Relaxed structures: Fm-3m Cu(100) on Cmc21 Si2N2O(110)

4 cells of Cu(100) on 1 of Si2N2O(110), with [01-1] along [001]; the film is strained by +3.4% and −3.9% in the plane and +0.3% along its normal. The learned potential PET-MAD placed the film on the substrate, for up to three pairs of terminations. DFT then relaxed up to 6 Å on each side of the interface, with the rest of the substrate held and the rest of the film rigid, and the same atoms of each slab alone.

The slab of Cmc21 Si2N2O(110) alone (16 N, 8 O and 16 Si atoms), relaxed in r2SCAN+rVV10:
40
Lattice="4.8488 0 0 0 5.2174 0 0 0 30.24" pbc="T T F"
N 0.728 2.259 6.573
Si 2.231 2.621 6.99
O 2.815 4.103 7.1
N 3.181 1.462 7.732
Si 0.028 1.683 7.973
Si 2.426 0.007 8.253
N 0.745 0.19 8.541
O 0.22 2.77 9.208
Si 4.846 4.314 9.658
N 3.168 4.71 9.717
N 0.747 4.506 11.197
Si 2.42 4.879 11.261
O 2.679 1.174 11.791
N 3.174 3.775 12.351
Si 4.848 4.005 12.668
Si 2.423 2.328 12.905
N 0.749 2.558 13.221
O 0.255 5.16 13.782
Si 4.848 1.455 14.317
N 3.174 1.84 14.382
N 0.749 1.605 15.859
Si 2.423 1.991 15.924
O 2.679 3.503 16.459
N 3.174 0.887 17.02
Si 4.848 1.118 17.336
Si 2.423 4.658 17.574
N 0.749 4.888 17.89
O 0.255 2.272 18.45
Si 4.844 3.783 18.981
N 3.171 4.162 19.048
N 0.744 3.951 20.528
Si 2.423 4.357 20.588
O 2.633 0.688 21.033
N 3.171 3.268 21.714
Si 0.004 3.445 21.994
Si 2.455 1.767 22.276
N 0.76 1.996 22.53
O 0.399 4.566 23.144
Si 4.66 0.828 23.262
N 3.156 1.185 23.67

The strained slab of Fm-3m Cu(100) alone (28 Cu atoms), relaxed in r2SCAN+rVV10:
28
Lattice="4.8488 0 0 0 5.2174 0 0 0 24" pbc="T T F"
Cu 0.672 2.329 6.737
Cu 3.097 2.329 6.737
Cu 0.672 4.938 6.737
Cu 3.097 4.938 6.737
Cu 1.883 1.024 8.46
Cu 4.308 1.024 8.46
Cu 1.883 3.633 8.46
Cu 4.308 3.633 8.46
Cu 0.671 2.33 10.239
Cu 3.095 2.33 10.239
Cu 0.671 4.938 10.239
Cu 3.095 4.938 10.239
Cu 1.883 1.025 11.998
Cu 4.308 1.025 11.998
Cu 1.883 3.634 11.998
Cu 4.308 3.634 11.998
Cu 0.672 2.331 13.757
Cu 3.096 2.331 13.757
Cu 0.672 4.939 13.757
Cu 3.096 4.939 13.757
Cu 1.883 1.024 15.539
Cu 4.308 1.024 15.539
Cu 1.883 3.632 15.539
Cu 4.308 3.632 15.539
Cu 0.672 2.328 17.263
Cu 3.097 2.328 17.263
Cu 0.672 4.937 17.263
Cu 3.097 4.937 17.263
